Relaxed structures from a DFT study of these cases:
- trimethylaluminium adsorbed on a full inhibitor layer of aniline (bound by aniline + OH* → C6H6N* + H2O; 4.5 per nm²) on amorphous Al2O3 with 7.2 OH per nm²
- the reaction O-H* + AlMe3 → O-AlMe2* + CH4 (AlMe3 = trimethylaluminium) at a full inhibitor layer of aniline (bound by aniline + OH* → C6H6N* + H2O; 4.5 per nm²) on amorphous Al2O3 with 7.2 OH per nm²
- the reaction AlMe3 → AlMe2* + Me* (AlMe3 = trimethylaluminium) at a full inhibitor layer of aniline (bound by aniline + OH* → C6H6N* + H2O; 4.5 per nm²) on amorphous Al2O3 with 7.2 OH per nm²
- the reaction [C6H5N]H* + AlMe3 → [C6H5N]AlMe2* + CH4 (AlMe3 = trimethylaluminium) at a full inhibitor layer of aniline (bound by aniline + OH* → C6H6N* + H2O; 4.5 per nm²) on amorphous Al2O3 with 7.2 OH per nm²
- trimethylaluminium adsorbed on a full inhibitor layer of aniline (bound by aniline + OH* → C6H6N* + H2O; 4.5 per nm²), less one molecule per cell, on amorphous Al2O3 with 7.2 OH per nm²
- the reaction AlMe3 → AlMe2* + Me* (AlMe3 = trimethylaluminium) at a full inhibitor layer of aniline (bound by aniline + OH* → C6H6N* + H2O; 4.5 per nm²), less one molecule per cell, on amorphous Al2O3 with 7.2 OH per nm²
- the reaction [C6H5N]H* + AlMe3 → [C6H5N]AlMe2* + CH4 (AlMe3 = trimethylaluminium) at a full inhibitor layer of aniline (bound by aniline + OH* → C6H6N* + H2O; 4.5 per nm²), less one molecule per cell, on amorphous Al2O3 with 7.2 OH per nm²
- the reaction O-H* + AlMe3 → O-AlMe2* + CH4 (AlMe3 = trimethylaluminium) at a full inhibitor layer of aniline (bound by aniline + OH* → C6H6N* + H2O; 4.5 per nm²), less one molecule per cell, on amorphous Al2O3 with 7.2 OH per nm²

They can include metastable forms and reference structures, such as a clean host or a free molecule. Learned potentials proposed many of the starting structures, and made any amorphous part.

A slab (Al37C27H43N4O57), relaxed in r2SCAN+rVV10 with the first 52 atoms held:
168
Lattice="10.3634 0 0 -0.0736 10.699 0 0 0 30" pbc="T T F"
H 0.559 4.656 6
H 9.607 0.713 6.199
H 5.632 10.403 6.731
O 0.467 5.129 6.829
O 9.748 10.666 6.761
H 9.216 6.821 7.071
O 5.081 10.394 7.52
H 5.85 3.325 7.611
H 1.074 0.032 7.696
O 8.667 6.339 7.703
O 9.895 2.857 7.856
O 7.309 9.059 7.923
O 7.394 1.112 8.008
O 5.21 2.731 8.013
O 2.407 3.369 8.13
Al 9.449 4.684 8.081
Al 1.776 5.05 8.104
O 2.843 6.349 8.106
Al 8.641 10.293 8.097
O 1.708 0.529 8.281
Al 1.059 2.227 8.485
Al 5.694 1.061 8.626
O 7.882 4.029 8.639
O 9.609 8.793 8.656
Al 8.473 2.212 8.85
Al 5.698 9.097 8.78
Al 8.071 7.672 8.858
O 3.776 9.044 9.201
Al 3.864 3.176 9.336
O 0.419 4.942 9.326
O 9.387 0.712 9.424
Al 3.141 7.388 9.432
O 4.031 1.361 9.509
O 6.329 7.542 9.528
Al 2.936 10.63 9.5
O 5.972 10.427 9.972
Al 6.879 4.149 10.114
O 0.801 2.328 10.245
O 5.134 4.168 10.174
Al 10.305 8.272 10.16
O 1.593 7.613 10.329
O 9.011 7.104 10.36
O 7.605 2.534 10.503
O 2.728 4.054 10.619
Al 0.226 0.58 10.739
O 4.096 6.629 10.674
Al 0.954 4.024 10.781
O 1.936 10.629 10.955
O 7.274 5.504 11.122
Al 5.875 6.843 11.183
O 9.971 9.604 11.252
Al 4.009 4.947 11.604
Al 5.893 10.125 11.64
Al 8.906 5.924 11.701
O 10.022 4.49 11.914
Al 8.041 1.827 12.096
Al 1.993 7.262 12.064
O 9.737 1.292 12.223
O 6.373 8.459 12.212
O 4.389 10.567 12.486
O 6.861 0.603 12.58
O 2.495 5.659 12.591
O 5.232 5.967 12.621
O 0.269 7.395 12.601
O 4.556 3.539 12.722
Al 2.552 10.391 12.673
Al 10.113 9.092 12.901
O 2.735 8.545 13.027
O 2.301 1.419 13.343
O 7.759 3.106 13.315
O 8.603 5.896 13.472
O 0.89 10.211 13.542
Al 0.358 1.186 13.746
Al 3.555 2.528 13.737
Al 6.054 3.375 13.745
Al 9.518 4.302 13.795
Al 7.088 8.452 13.899
Al 5.412 0.216 14.016
O 8.838 8.552 13.963
Al 2.211 5.445 14.336
Al 5.162 6.153 14.328
O 0.069 2.84 14.405
Al 9.869 6.928 14.359
O 5.121 1.909 14.476
O 0.486 5.409 14.452
O 2.603 3.723 14.674
H 1.676 3.358 14.782
O 6.681 9.981 14.784
O 5.993 4.675 14.894
O 3.504 6.613 14.886
O 6.475 7.16 14.881
Al 2.819 8.359 14.892
O 3.996 9.917 14.868
O 9.444 0.73 15.04
O 0.978 7.89 15.049
O 8.711 4.229 15.677
Al 9.202 2.413 15.767
Al 7.375 5.633 15.779
H 3.944 9.972 15.849
Al 8.04 10.559 15.799
H 6.704 1.886 15.963
O 8.998 6.672 16.013
H 0.892 8.011 16.005
H 1.872 1.708 16.161
N 7.501 1.567 16.515
H 8.786 7.528 16.466
N 2.639 8.969 16.721
H 2.062 9.809 16.748
H 2.115 4.49 16.784
H 1.777 6.225 16.777
Al 9.904 4.839 17.136
N 8.572 9.319 17.056
C 1.93 1.714 17.245
C 1.454 5.265 17.18
H 3.925 0.927 17.284
H 5.453 3.05 17.348
H 5.414 5.543 17.349
H 9.57 9.343 17.251
N 10.074 2.756 17.392
H 5.936 9.573 17.409
C 6.473 5.775 17.507
H 4.228 7.036 17.518
C 3.08 1.261 17.878
C 7.156 1.859 17.879
H 6.524 6.783 17.928
C 0.858 2.204 17.994
C 2.674 8.419 17.997
H 9.349 2.747 18.112
C 6.053 2.655 18.161
H 1.719 5.323 18.241
H 6.808 5.098 18.283
C 3.565 7.385 18.295
C 7.866 9.132 18.264
C 6.485 9.343 18.32
H 8.792 0.752 18.741
H 1.183 9.731 18.836
C 7.936 1.385 18.938
C 9.165 5.193 18.927
C 1.85 8.894 19.03
H 8.703 6.17 19.07
C 3.166 1.231 19.262
H 8.45 4.456 19.306
C 0.955 2.177 19.391
H 9.6 8.565 19.4
C 8.535 8.769 19.436
C 5.739 2.982 19.475
C 5.809 9.259 19.528
H 10.038 5.157 19.593
C 3.624 6.831 19.561
H 4.741 9.432 19.552
H 4.062 0.866 19.744
H 4.88 3.614 19.665
H 4.35 6.049 19.754
C 2.091 1.688 20.014
H 0.13 2.566 19.979
C 7.608 1.699 20.247
C 1.913 8.337 20.301
C 6.51 2.506 20.524
C 2.793 7.295 20.578
C 7.847 8.663 20.636
C 6.484 8.926 20.696
H 8.217 1.303 21.051
H 2.14 1.669 21.097
H 1.268 8.726 21.081
H 6.262 2.762 21.547
H 8.387 8.371 21.53
H 2.84 6.864 21.57
H 5.946 8.851 21.633

A slab (Al36C24H34N4O57), relaxed in r2SCAN+rVV10 with the first 52 atoms held:
155
Lattice="10.3634 0 0 -0.0736 10.699 0 0 0 30" pbc="T T F"
H 0.559 4.656 6
H 9.607 0.713 6.199
H 5.632 10.403 6.731
O 0.467 5.129 6.829
O 9.748 10.666 6.761
H 9.216 6.821 7.071
O 5.081 10.394 7.52
H 5.85 3.325 7.611
H 1.074 0.032 7.696
O 8.667 6.339 7.703
O 9.895 2.857 7.856
O 7.309 9.059 7.923
O 7.394 1.112 8.008
O 5.21 2.731 8.013
O 2.407 3.369 8.13
Al 9.449 4.684 8.081
Al 1.776 5.05 8.104
O 2.843 6.349 8.106
Al 8.641 10.293 8.097
O 1.708 0.529 8.281
Al 1.059 2.227 8.485
Al 5.694 1.061 8.626
O 7.882 4.029 8.639
O 9.609 8.793 8.656
Al 8.473 2.212 8.85
Al 5.698 9.097 8.78
Al 8.071 7.672 8.858
O 3.776 9.044 9.201
Al 3.864 3.176 9.336
O 0.419 4.942 9.326
O 9.387 0.712 9.424
Al 3.141 7.388 9.432
O 4.031 1.361 9.509
O 6.329 7.542 9.528
Al 2.936 10.63 9.5
O 5.972 10.427 9.972
Al 6.879 4.149 10.114
O 0.801 2.328 10.245
O 5.134 4.168 10.174
Al 10.305 8.272 10.16
O 1.593 7.613 10.329
O 9.011 7.104 10.36
O 7.605 2.534 10.503
O 2.728 4.054 10.619
Al 0.226 0.58 10.739
O 4.096 6.629 10.674
Al 0.954 4.024 10.781
O 1.936 10.629 10.955
O 7.274 5.504 11.122
Al 5.875 6.843 11.183
O 9.971 9.604 11.252
Al 4.009 4.947 11.604
Al 5.862 10.109 11.639
Al 8.901 5.921 11.706
O 10.064 4.531 11.954
Al 8.003 1.803 12.088
Al 1.997 7.282 12.078
O 9.723 1.304 12.223
O 6.357 8.457 12.22
O 4.373 10.558 12.511
O 6.861 0.542 12.582
O 2.49 5.662 12.566
O 5.244 5.957 12.616
O 0.28 7.411 12.641
Al 2.536 10.402 12.678
O 4.48 3.58 12.78
Al 10.103 9.117 12.897
O 2.728 8.553 13.067
O 7.604 3.109 13.168
O 2.314 1.415 13.349
O 8.622 5.895 13.508
O 0.875 10.23 13.538
Al 6.004 3.382 13.745
Al 0.342 1.198 13.758
Al 3.52 2.539 13.808
Al 9.7 4.311 13.835
Al 7.094 8.541 13.906
O 8.837 8.569 13.939
Al 5.415 0.231 14.022
Al 2.263 5.421 14.301
Al 5.161 6.184 14.316
O 0.224 2.859 14.406
Al 9.95 7.008 14.421
O 5.099 1.918 14.487
O 0.559 5.487 14.522
O 2.62 3.742 14.791
O 6.519 7.162 14.815
O 6.688 10.036 14.829
H 1.68 3.366 14.885
O 6.036 4.731 14.905
O 3.516 6.589 14.852
Al 2.852 8.347 14.949
O 4.067 9.85 14.933
O 9.408 0.827 15.028
Al 7.663 5.616 15.114
O 0.991 7.985 15.146
O 8.648 4.133 15.357
Al 9.293 2.522 15.839
Al 8.093 0.004 15.858
H 6.785 2.08 15.918
O 8.891 6.722 15.922
H 4.294 9.785 15.878
H 1.899 1.508 16.023
H 0.888 8.046 16.107
H 8.594 7.562 16.324
N 7.505 1.708 16.536
N 2.915 8.614 16.825
H 4.084 0.913 16.948
C 2.047 1.545 17.097
H 5.775 3.629 17.143
H 3.28 5.966 17.065
N 8.48 9.418 17.075
H 2.727 9.578 17.096
H 9.454 9.345 17.349
N 10.201 2.526 17.431
C 3.277 1.175 17.627
H 5.916 10.022 17.568
C 2.654 6.399 17.834
C 2.424 7.788 17.831
C 1.012 2.023 17.927
C 7.123 2.114 17.852
C 6.22 3.168 18.018
C 7.642 8.816 18.032
H 9.641 2.895 18.191
C 6.302 9.198 18.164
H 2.328 4.518 18.795
C 2.138 5.586 18.832
H 9.154 7.47 18.763
H 8.375 0.691 18.865
C 8.121 7.788 18.857
C 1.681 8.321 18.904
H 1.516 9.396 18.947
C 3.51 1.178 18.997
C 7.679 1.513 18.983
C 5.471 8.576 19.084
H 4.441 8.899 19.173
C 1.256 1.991 19.318
C 5.888 3.62 19.288
H 4.478 0.901 19.395
H 5.185 4.439 19.392
C 2.47 1.573 19.835
C 7.284 7.169 19.773
C 1.4 6.126 19.881
C 1.191 7.501 19.913
C 5.952 7.554 19.893
H 0.469 2.33 19.986
C 7.341 1.971 20.25
C 6.45 3.027 20.411
H 7.678 6.368 20.39
H 5.296 7.07 20.606
H 1.003 5.488 20.661
H 0.626 7.946 20.725
H 2.617 1.576 20.91
H 7.776 1.489 21.118
H 6.19 3.377 21.403

A slab (Al37C27H43N4O57), relaxed in r2SCAN+rVV10 with the first 52 atoms held:
168
Lattice="10.3634 0 0 -0.0736 10.699 0 0 0 30" pbc="T T F"
H 0.559 4.656 6
H 9.607 0.713 6.199
H 5.632 10.403 6.731
O 0.467 5.129 6.829
O 9.748 10.666 6.761
H 9.216 6.821 7.071
O 5.081 10.394 7.52
H 5.85 3.325 7.611
H 1.074 0.032 7.696
O 8.667 6.339 7.703
O 9.895 2.857 7.856
O 7.309 9.059 7.923
O 7.394 1.112 8.008
O 5.21 2.731 8.013
O 2.407 3.369 8.13
Al 9.449 4.684 8.081
Al 1.776 5.05 8.104
O 2.843 6.349 8.106
Al 8.641 10.293 8.097
O 1.708 0.529 8.281
Al 1.059 2.227 8.485
Al 5.694 1.061 8.626
O 7.882 4.029 8.639
O 9.609 8.793 8.656
Al 8.473 2.212 8.85
Al 5.698 9.097 8.78
Al 8.071 7.672 8.858
O 3.776 9.044 9.201
Al 3.864 3.176 9.336
O 0.419 4.942 9.326
O 9.387 0.712 9.424
Al 3.141 7.388 9.432
O 4.031 1.361 9.509
O 6.329 7.542 9.528
Al 2.936 10.63 9.5
O 5.972 10.427 9.972
Al 6.879 4.149 10.114
O 0.801 2.328 10.245
O 5.134 4.168 10.174
Al 10.305 8.272 10.16
O 1.593 7.613 10.329
O 9.011 7.104 10.36
O 7.605 2.534 10.503
O 2.728 4.054 10.619
Al 0.226 0.58 10.739
O 4.096 6.629 10.674
Al 0.954 4.024 10.781
O 1.936 10.629 10.955
O 7.274 5.504 11.122
Al 5.875 6.843 11.183
O 9.971 9.604 11.252
Al 4.009 4.947 11.604
Al 5.869 10.109 11.638
Al 8.894 5.919 11.708
O 10.062 4.533 11.952
Al 8.005 1.804 12.09
Al 2 7.284 12.077
O 9.727 1.304 12.224
O 6.359 8.451 12.214
O 4.376 10.554 12.494
O 6.865 0.541 12.589
O 2.493 5.665 12.564
O 5.245 5.959 12.62
O 0.287 7.436 12.654
Al 2.538 10.399 12.691
O 4.498 3.578 12.769
Al 10.097 9.138 12.895
O 2.737 8.547 13.067
O 7.614 3.112 13.169
O 2.307 1.422 13.322
O 8.619 5.905 13.51
O 0.87 10.234 13.561
Al 6.013 3.379 13.748
Al 0.345 1.213 13.763
Al 3.518 2.541 13.78
Al 9.696 4.314 13.833
Al 7.088 8.523 13.897
O 8.832 8.593 13.938
Al 5.389 0.229 14.018
Al 2.264 5.417 14.299
Al 5.166 6.159 14.323
O 0.247 2.875 14.416
Al 9.966 7.025 14.408
O 5.092 1.919 14.482
O 0.556 5.498 14.498
O 2.598 3.73 14.746
H 1.624 3.359 14.772
O 6.514 7.155 14.826
O 6.644 10.005 14.825
O 6.048 4.719 14.917
O 3.522 6.574 14.863
Al 2.881 8.334 14.946
O 3.964 9.934 14.901
O 9.361 0.88 15.005
Al 7.672 5.624 15.147
O 1.033 7.984 15.183
O 8.658 4.134 15.357
Al 7.997 10.689 15.806
Al 9.255 2.527 15.884
O 8.913 6.763 15.902
H 4.049 9.937 15.877
H 6.666 1.996 15.959
H 1.83 1.916 16.109
H 1 7.867 16.144
H 8.644 7.618 16.303
N 7.409 1.633 16.556
N 3.024 8.586 16.839
H 3.894 0.923 16.947
H 0.796 4.56 17.031
H 2.116 5.766 16.995
H 4.959 6.729 17.023
N 8.678 9.443 16.965
H 9.692 9.513 17.004
C 1.857 1.532 17.118
H 2.459 9.371 17.159
H 5.178 2.882 17.311
N 10.024 2.515 17.544
H 7.205 4.675 17.534
C 3.027 0.967 17.599
C 1.272 5.378 17.562
H 0.544 6.173 17.726
H 6.108 9.318 17.682
C 6.958 1.829 17.887
C 4.329 6.814 17.9
C 3.324 7.791 17.937
C 0.741 1.756 17.952
H 8.508 5.802 18.002
C 5.766 2.504 18.142
C 8.179 9.021 18.206
C 7.928 4.931 18.315
H 1.658 5.035 18.521
C 6.804 9.017 18.462
H 8.596 0.775 18.808
Al 9.199 3.538 18.837
C 3.129 0.519 18.91
H 5.341 5.246 18.915
C 7.722 1.385 18.981
C 4.558 5.986 18.985
H 10.116 8.576 19.025
C 2.621 7.938 19.147
H 7.362 5.248 19.195
C 9.048 8.592 19.216
H 1.863 8.71 19.214
H 4.05 0.086 19.279
C 0.842 1.217 19.258
C 5.324 2.703 19.443
H 4.378 3.204 19.605
C 2.008 0.628 19.723
C 6.322 8.639 19.707
H 0.004 1.309 19.938
H 5.254 8.644 19.885
C 3.83 6.118 20.162
C 2.87 7.122 20.238
C 7.274 1.601 20.285
C 6.081 2.267 20.524
H 0.777 3.713 20.544
C 8.558 8.201 20.454
C 10.062 3.89 20.562
H 2.04 0.252 20.741
C 7.191 8.232 20.712
H 9.901 4.945 20.81
H 4.024 5.468 21.007
H 7.865 1.218 21.11
H 2.297 7.261 21.149
H 9.251 7.871 21.219
H 9.655 3.305 21.391
H 5.734 2.428 21.537
H 6.806 7.928 21.677

A slab (Al37C26H39N4O57), relaxed in r2SCAN+rVV10 with the first 52 atoms held:
163
Lattice="10.3634 0 0 -0.0736 10.699 0 0 0 30" pbc="T T F"
H 0.559 4.656 6
H 9.607 0.713 6.199
H 5.632 10.403 6.731
O 0.467 5.129 6.829
O 9.748 10.666 6.761
H 9.216 6.821 7.071
O 5.081 10.394 7.52
H 5.85 3.325 7.611
H 1.074 0.032 7.696
O 8.667 6.339 7.703
O 9.895 2.857 7.856
O 7.309 9.059 7.923
O 7.394 1.112 8.008
O 5.21 2.731 8.013
O 2.407 3.369 8.13
Al 9.449 4.684 8.081
Al 1.776 5.05 8.104
O 2.843 6.349 8.106
Al 8.641 10.293 8.097
O 1.708 0.529 8.281
Al 1.059 2.227 8.485
Al 5.694 1.061 8.626
O 7.882 4.029 8.639
O 9.609 8.793 8.656
Al 8.473 2.212 8.85
Al 5.698 9.097 8.78
Al 8.071 7.672 8.858
O 3.776 9.044 9.201
Al 3.864 3.176 9.336
O 0.419 4.942 9.326
O 9.387 0.712 9.424
Al 3.141 7.388 9.432
O 4.031 1.361 9.509
O 6.329 7.542 9.528
Al 2.936 10.63 9.5
O 5.972 10.427 9.972
Al 6.879 4.149 10.114
O 0.801 2.328 10.245
O 5.134 4.168 10.174
Al 10.305 8.272 10.16
O 1.593 7.613 10.329
O 9.011 7.104 10.36
O 7.605 2.534 10.503
O 2.728 4.054 10.619
Al 0.226 0.58 10.739
O 4.096 6.629 10.674
Al 0.954 4.024 10.781
O 1.936 10.629 10.955
O 7.274 5.504 11.122
Al 5.875 6.843 11.183
O 9.971 9.604 11.252
Al 4.009 4.947 11.604
Al 5.866 10.111 11.639
Al 8.893 5.92 11.712
O 10.063 4.534 11.956
Al 8.008 1.805 12.089
Al 2.001 7.282 12.076
O 9.729 1.302 12.237
O 6.361 8.453 12.214
O 4.375 10.565 12.501
O 6.867 0.542 12.584
O 2.479 5.654 12.551
O 5.25 5.955 12.61
O 0.293 7.435 12.66
Al 2.535 10.407 12.683
O 4.49 3.579 12.772
Al 10.104 9.137 12.897
O 2.737 8.559 13.053
O 7.609 3.11 13.163
O 2.31 1.419 13.34
O 8.628 5.916 13.516
O 0.872 10.236 13.561
Al 6.012 3.382 13.745
Al 0.352 1.216 13.782
Al 3.52 2.541 13.795
Al 9.701 4.323 13.84
Al 7.098 8.523 13.894
O 8.842 8.597 13.947
Al 5.407 0.233 14.018
Al 2.27 5.407 14.291
Al 5.173 6.164 14.311
O 0.248 2.883 14.428
Al 9.976 7.027 14.421
O 5.097 1.92 14.484
O 0.567 5.498 14.525
H 1.621 3.357 14.79
O 2.599 3.725 14.764
O 3.525 6.574 14.798
O 6.52 7.159 14.823
O 6.672 10.011 14.815
O 6.046 4.724 14.903
Al 2.895 8.33 14.917
O 4.026 9.9 14.919
O 9.407 0.889 15.069
Al 7.668 5.633 15.158
O 1.046 7.985 15.19
O 8.644 4.14 15.34
Al 8.016 10.686 15.81
Al 9.256 2.564 15.911
O 8.925 6.754 15.919
H 4.239 9.798 15.867
H 6.662 1.996 15.969
H 0.981 7.84 16.148
H 1.735 1.963 16.253
H 8.667 7.605 16.334
N 7.41 1.625 16.551
N 3.167 8.45 16.804
N 8.615 9.438 17.02
H 3.573 0.586 17.057
H 4.632 6.252 17.17
H 6.002 8.935 17.204
H 2.67 9.26 17.173
H 9.605 9.556 17.223
C 1.685 1.547 17.25
H 6.938 4.501 17.254
H 5.03 2.536 17.363
N 9.95 2.732 17.609
C 2.836 7.353 17.603
C 2.727 0.764 17.71
C 3.663 6.221 17.654
C 6.925 1.676 17.887
H 7.869 5.866 17.962
C 0.598 1.909 18.074
C 7.469 4.862 18.139
C 6.554 8.759 18.122
C 5.652 2.169 18.174
C 7.939 8.964 18.157
H 3.934 4.234 18.363
C 3.275 5.092 18.354
C 1.65 7.324 18.355
H 1.031 8.218 18.379
H 8.684 0.784 18.742
Al 8.916 3.697 18.784
C 7.724 1.232 18.948
H 6.714 4.974 18.924
C 2.732 0.25 19.004
C 2.076 5.061 19.062
C 1.275 6.196 19.076
H 4.806 8.172 19.195
C 5.878 8.319 19.251
C 8.622 8.686 19.348
C 0.632 1.385 19.39
H 9.69 8.869 19.405
H 3.482 10.338 19.354
C 5.183 2.198 19.48
H 1.784 4.166 19.596
H 0.35 6.211 19.642
H 4.188 2.571 19.682
C 1.668 0.574 19.835
H 10.199 1.63 20.08
C 7.234 1.241 20.253
C 6.562 8.046 20.43
C 5.97 1.734 20.529
C 7.94 8.226 20.466
C 9.382 4.026 20.662
H 1.641 0.197 20.852
H 0.073 3.922 20.926
H 9.069 5.042 20.927
H 7.86 0.851 21.048
H 8.821 3.355 21.319
H 6.029 7.696 21.306
H 8.493 8.021 21.376
H 5.592 1.748 21.544
